Relaxed surfaces of Hf10Si8Ge4SbTe (Pmm2)

Miller indices refer to the conventional cell with roughly a = 3.7 Å, b = 3.7 Å, c = 30.8 Å. A slab's termination, or an adsorbate's site, needn't be the most stable one. Unless it was free, the lattice is the bulk crystal's, which may come from another functional.

A (001) slab (4 Ge, 10 Hf, 1 Sb, 8 Si and 1 Te atoms), relaxed in r2SCAN with the first 16 atoms held:
24
Lattice="3.7386 0 0 0 3.7356 0 0 0 43.6837" pbc="T T F"
Hf 0 0 13.002
Si 1.869 1.868 13.771
Si 1.869 0 15.299
Hf 0 1.868 15.938
Hf 1.869 0 17.992
Si 0 1.868 18.641
Si 0 0 20.186
Hf 1.869 1.868 20.834
Hf 0 0 22.882
Si 1.869 1.868 23.532
Si 0 1.868 25.076
Hf 1.869 0 25.726
Hf 0 1.868 27.778
Si 1.869 0 28.422
Si 0 0 29.953
Hf 1.869 1.868 30.708
Te 0 0 7.351
Hf 1.869 1.868 8.712
Ge 1.869 0 10.818
Ge 0 1.868 10.829
Ge 1.869 0 32.913
Ge 0 1.868 32.893
Hf 0 0 35.062
Sb 1.869 1.868 36.31

A (111) slab (16 Ge, 40 Hf, 4 Sb, 32 Si and 4 Te atoms), relaxed in r2SCAN with the first 37 atoms held:
96
Lattice="5.2851 0 0 2.6447 30.8757 0 0 0 25.5346" pbc="T T F"
Hf 5.283 29.4 10.803
Hf 5.281 0.565 10.978
Si 2.638 1.213 11.034
Ge 3.961 19.322 11.263
Ge 6.603 19.314 11.263
Si 5.281 7.61 11.584
Hf 2.638 8.362 11.648
Si 6.603 23.773 11.646
Hf 3.961 24.409 11.701
Hf 6.603 26.455 11.876
Si 3.961 27.102 11.932
Hf 5.281 12.682 12.019
Sb 2.638 13.818 12.117
Te 5.281 15.889 12.295
Hf 2.638 17.092 12.398
Si 1.316 2.638 12.483
Hf 3.958 3.285 12.538
Hf 1.316 5.33 12.714
Si 3.958 5.971 12.769
Hf 5.281 21.371 12.766
Si 2.638 22.137 12.831
Ge 1.316 10.421 13.151
Ge 3.958 10.441 13.153
Si 5.281 28.528 13.38
Hf 2.638 29.174 13.436
Hf 2.636 0.339 13.611
Si 5.279 0.986 13.667
Ge 3.958 19.087 13.896
Ge 6.601 19.096 13.896
Si 2.636 7.384 14.216
Hf 5.279 8.136 14.281
Si 3.958 23.546 14.279
Hf 6.601 24.183 14.333
Hf 3.958 26.229 14.509
Si 6.601 26.876 14.565
Hf 2.636 12.455 14.652
Sb 5.279 13.592 14.75
Si 2.636 22.672 7.537
Hf 5.277 21.89 7.775
Ge 1.322 10.77 7.958
Ge 3.919 10.774 7.975
Si 5.23 29.008 8.009
Si 5.324 1.447 8.291
Hf 2.658 29.654 8.339
Hf 2.61 0.755 8.48
Sb 5.281 13.379 8.455
Ge 3.992 19.542 8.547
Ge 6.612 19.554 8.62
Si 3.993 24.12 8.818
Si 2.649 7.738 8.865
Hf 5.287 8.571 9.111
Hf 6.633 24.589 9.147
Si 6.64 27.305 9.051
Hf 4.002 26.777 9.308
Te 2.641 16.094 9.415
Hf 2.638 12.872 9.47
Si 3.916 2.94 9.613
Hf 5.289 17.368 9.829
Si 1.26 6.155 9.924
Hf 1.267 3.432 9.957
Hf 3.908 5.612 10.152
Hf 2.648 21.663 10.18
Si 5.257 22.393 10.274
Ge 1.324 10.647 10.547
Ge 3.967 10.64 10.543
Si 2.615 28.737 10.787
Te 2.632 15.584 14.989
Si 3.914 2.377 15.07
Hf 1.297 3.048 15.147
Hf 5.274 16.854 15.064
Hf 3.938 5.082 15.31
Si 1.273 5.758 15.328
Hf 2.59 21.231 15.381
Si 5.225 21.892 15.645
Ge 3.97 10.198 15.882
Ge 1.365 10.2 15.99
Hf 5.249 28.879 16.007
Hf 5.285 0.182 16.185
Si 2.609 28.331 16.251
Si 2.641 0.676 16.531
Ge 3.928 18.994 16.511
Ge 6.555 19.006 16.621
Hf 2.669 7.783 16.762
Hf 3.91 24.007 16.818
Si 5.311 7.137 16.998
Si 6.596 23.311 17.016
Hf 6.576 25.983 17.003
Hf 5.253 12.355 17.171
Si 3.995 26.627 17.303
Hf 2.584 16.791 17.428
Hf 3.954 2.882 17.632
Si 1.248 2.19 17.827
Hf 1.331 4.852 17.777
Te 5.241 15.609 17.94
Sb 2.609 12.323 17.961
Si 3.913 5.518 18.099

A (113) slab (16 Ge, 40 Hf, 4 Sb, 32 Si and 4 Te atoms), relaxed in r2SCAN with the first 39 atoms held:
96
Lattice="5.2851 0 0 2.649 31.7674 0 0 0 25.3617" pbc="T T F"
Hf 3.961 4.741 10.733
Hf 2.645 31.437 10.791
Si 1.318 5.364 10.894
Hf 5.285 21.211 10.884
Hf 6.607 26.372 10.85
Si 2.638 0.299 10.953
Si 3.965 27 11.012
Si 2.643 21.955 11.076
Hf 2.64 12.106 11.267
Sb 5.283 13.21 11.551
Ge 3.963 18.771 11.62
Ge 6.605 18.779 11.622
Ge 1.318 9.708 12.013
Ge 3.961 9.689 12.008
Te 2.64 15.223 12.07
Hf 5.283 16.393 12.372
Si 1.316 1.465 12.618
Si 5.281 6.517 12.555
Hf 2.638 7.248 12.744
Si 3.963 23.105 12.737
Si 5.285 28.167 12.677
Hf 3.958 2.094 12.78
Hf 2.643 28.795 12.839
Hf 6.605 23.724 12.897
Hf 1.316 4.081 13.292
Hf 5.285 30.778 13.35
Hf 2.64 20.551 13.443
Hf 3.963 25.713 13.409
Si 3.958 4.705 13.453
Si 2.643 31.407 13.512
Si 5.283 21.296 13.635
Si 6.605 26.341 13.571
Hf 5.281 11.446 13.826
Sb 2.638 12.551 14.11
Ge 3.961 18.12 14.181
Ge 6.603 18.112 14.179
Ge 1.316 9.029 14.567
Ge 3.958 9.049 14.572
Te 5.281 14.564 14.629
Si 1.366 2.815 7.409
Si 5.24 29.531 7.472
Si 3.942 24.442 7.551
Hf 3.945 3.392 7.831
Hf 2.652 30.078 7.89
Hf 6.642 25.004 7.971
Si 5.268 0.966 8.147
Sb 2.636 12.887 8.131
Si 3.966 6.035 8.234
Si 6.619 27.669 8.207
Hf 2.618 0.36 8.309
Hf 1.278 5.319 8.308
Si 5.319 22.632 8.348
Hf 3.979 27.059 8.366
Hf 2.682 21.974 8.507
Hf 5.271 12.715 8.875
Ge 6.652 19.443 8.934
Ge 3.967 19.446 8.999
Te 5.286 15.877 9.223
Ge 1.291 10.246 9.419
Ge 3.906 10.256 9.406
Si 2.592 7.211 9.815
Hf 2.644 17.096 9.863
Si 3.985 2.089 10.09
Hf 1.318 2.729 10.231
Hf 5.238 7.82 10.171
Si 6.571 23.726 10.239
Si 2.6 28.791 10.155
Hf 5.258 29.442 10.273
Hf 3.951 24.382 10.351
Si 2.603 5.839 15.047
Hf 2.637 15.737 14.975
Hf 5.279 6.57 15.243
Hf 1.359 1.35 15.27
Hf 5.271 28.093 15.327
Si 3.994 0.787 15.439
Hf 3.913 23.056 15.362
Si 6.557 22.456 15.505
Si 2.637 27.489 15.496
Hf 3.992 3.486 15.78
Hf 6.581 25.1 15.841
Hf 2.667 30.133 15.761
Hf 5.289 19.951 15.896
Si 1.349 3.899 16.187
Si 3.995 25.633 16.23
Si 5.26 30.687 16.163
Hf 2.653 10.796 16.309
Si 2.646 20.713 16.273
Ge 3.965 17.614 16.836
Ge 6.592 17.612 16.77
Sb 5.295 11.373 17.082
Ge 1.332 8.392 17.217
Ge 3.962 8.401 17.16
Hf 5.26 15.263 17.269
Hf 2.638 5.931 17.597
Te 2.625 14.165 17.612
Si 5.277 5.13 17.687

A (112) slab (16 Ge, 40 Hf, 4 Sb, 32 Si and 4 Te atoms), relaxed in r2SCAN with the first 39 atoms held:
96
Lattice="5.2851 0 0 0.0043 31.2131 0 0 0 25.07" pbc="T T F"
Si 1.316 2.05 10.846
Hf 3.958 2.69 10.956
Ge 1.318 18.769 11.038
Ge 3.961 18.777 11.039
Hf 5.281 12.097 11.232
Hf 1.316 4.713 11.304
Si 2.64 28.22 11.321
Si 3.958 5.348 11.413
Sb 2.638 13.221 11.425
Hf 5.283 28.859 11.43
Te 5.281 15.27 11.777
Si 1.318 23.18 11.795
Hf 2.64 30.877 11.777
Si 5.279 0.305 11.887
Hf 3.961 23.81 11.904
Hf 2.638 16.46 11.982
Ge 1.316 9.749 12.169
Ge 3.958 9.769 12.173
Hf 1.318 25.834 12.251
Si 3.961 26.473 12.361
Hf 5.281 20.693 12.709
Si 2.638 21.45 12.839
Si 2.636 6.633 12.974
Hf 5.279 7.377 13.102
Si 3.956 1.602 13.451
Hf 1.314 2.243 13.561
Ge 1.316 18.33 13.643
Ge 3.958 18.322 13.642
Hf 2.636 11.65 13.836
Hf 3.956 4.265 13.908
Si 5.281 27.772 13.925
Si 1.314 4.9 14.017
Sb 5.279 12.774 14.03
Hf 2.638 28.411 14.035
Te 2.636 14.822 14.381
Si 3.958 22.733 14.4
Hf 5.281 30.43 14.382
Hf 1.316 23.362 14.508
Si 2.638 31.07 14.492
Si 2.637 22.431 7.609
Si 2.668 7.453 7.697
Hf 5.28 21.628 7.783
Sb 5.275 12.692 7.978
Si 3.999 2.536 8.136
Hf 0.014 8.166 8.124
Ge 1.326 19.223 8.424
Ge 3.993 19.22 8.35
Hf 1.299 3.094 8.481
Si 1.293 5.748 8.589
Si 5.257 28.724 8.618
Hf 3.941 5.169 8.788
Hf 2.641 12.565 8.774
Te 2.637 15.701 8.883
Si 2.634 0.749 9.026
Si 3.995 23.767 9.007
Hf 2.665 29.305 8.975
Hf 5.268 0.159 9.239
Hf 5.285 16.949 9.442
Hf 1.351 24.208 9.375
Ge 1.318 10.197 9.515
Ge 3.992 10.218 9.469
Si 1.353 26.92 9.497
Hf 4.002 26.382 9.71
Hf 2.646 21.2 10.155
Si 5.255 21.922 10.313
Si 0.029 7.019 10.415
Hf 2.639 7.765 10.518
Hf 5.275 16.022 14.621
Ge 3.96 9.285 14.711
Ge 1.315 9.273 14.809
Hf 3.958 25.411 14.844
Si 1.34 26.057 14.934
Hf 2.592 20.35 15.299
Si 5.226 20.976 15.622
Hf 2.701 6.858 15.662
Si 0.055 6.161 15.808
Hf 3.996 1.748 16.1
Ge 3.927 18.048 16.235
Si 1.346 1.153 16.297
Ge 1.272 18.053 16.343
Hf 1.366 3.824 16.359
Hf 5.259 11.168 16.355
Hf 5.266 27.923 16.567
Si 3.963 4.409 16.72
Si 2.63 27.33 16.776
Hf 2.661 29.991 16.846
Hf 2.578 15.772 16.946
Hf 3.914 22.985 16.965
Si 1.315 22.278 17.105
Ge 4.071 8.763 17.209
Si 5.25 30.574 17.191
Sb 2.609 11.525 17.335
Hf 1.304 24.942 17.295
Ge 1.386 8.782 17.398
Te 5.231 14.634 17.378
Si 4.01 25.551 17.665

A (113) slab (16 Ge, 40 Hf, 4 Sb, 32 Si and 4 Te atoms), relaxed in r2SCAN with the first 36 atoms held:
96
Lattice="5.2851 0 0 2.649 31.7674 0 0 0 25.0451" pbc="T T F"
Ge 1.318 9.708 10.805
Ge 3.961 9.689 10.8
Te 2.64 15.223 10.862
Hf 5.283 16.393 11.164
Si 5.281 6.517 11.348
Si 1.316 1.465 11.41
Hf 2.638 7.248 11.536
Si 3.963 23.105 11.529
Si 5.285 28.167 11.469
Hf 3.958 2.094 11.572
Hf 2.643 28.795 11.631
Hf 6.605 23.724 11.689
Hf 1.316 4.081 12.084
Hf 5.285 30.778 12.142
Si 3.958 4.705 12.245
Hf 2.64 20.551 12.235
Hf 3.963 25.713 12.201
Si 2.643 31.407 12.304
Si 5.283 21.296 12.427
Si 6.605 26.341 12.363
Hf 5.281 11.446 12.618
Sb 2.638 12.551 12.902
Ge 3.961 18.12 12.973
Ge 6.603 18.112 12.971
Ge 1.316 9.029 13.359
Ge 3.958 9.049 13.364
Te 5.281 14.564 13.421
Hf 2.638 15.733 13.723
Si 2.636 5.858 13.906
Si 3.956 0.805 13.969
Si 2.64 27.507 14.028
Hf 1.314 1.434 14.131
Hf 5.279 6.588 14.095
Si 6.603 22.446 14.088
Hf 3.961 23.065 14.248
Hf 5.283 28.135 14.19
Sb 2.645 12.906 6.928
Hf 5.282 12.736 7.68
Ge 4.065 19.503 7.923
Te 5.305 15.926 7.99
Ge 6.72 19.665 7.973
Ge 1.31 10.246 8.206
Ge 3.939 10.242 8.181
Si 2.654 7.095 8.69
Hf 2.668 17.162 8.656
Si 3.997 2.171 8.752
Si 2.609 28.883 8.821
Si 6.602 23.817 8.884
Hf 1.298 2.713 9.137
Hf 5.291 7.862 9.059
Hf 5.302 29.44 9.214
Hf 3.998 24.365 9.279
Si 2.631 0.318 9.488
Si 1.272 5.359 9.488
Hf 3.916 4.751 9.619
Si 2.682 21.952 9.598
Si 3.992 27.023 9.56
Hf 5.317 21.326 9.745
Hf 6.641 26.419 9.712
Hf 2.629 31.48 9.658
Hf 2.645 12.089 10.013
Sb 5.287 13.28 10.348
Ge 3.964 18.812 10.411
Ge 6.616 18.808 10.416
Hf 3.944 3.43 14.631
Si 1.278 4.085 14.741
Hf 2.612 30.137 14.71
Hf 5.282 19.954 14.771
Hf 6.614 25.074 14.764
Si 5.239 30.785 14.825
Si 2.671 20.71 14.937
Si 3.994 25.719 14.891
Hf 2.646 10.783 15.105
Ge 6.604 17.496 15.64
Ge 3.954 17.487 15.653
Sb 5.289 11.326 15.905
Ge 1.347 8.364 16.029
Ge 3.946 8.383 15.997
Hf 5.282 15.192 16.079
Te 2.644 14.038 16.323
Hf 2.664 5.818 16.491
Hf 3.967 0.752 16.617
Si 5.306 5.178 16.641
Hf 6.588 22.421 16.713
Hf 2.636 27.457 16.673
Si 1.323 0.144 16.775
Si 5.286 26.856 16.844
Si 3.94 21.835 16.87
Hf 1.345 2.808 17.008
Hf 2.653 19.403 17.14
Hf 5.291 29.505 17.091
Hf 3.951 24.473 17.174
Si 3.928 3.364 17.436
Si 2.597 30.051 17.511
Si 5.302 20.043 17.615
Si 6.649 24.996 17.579
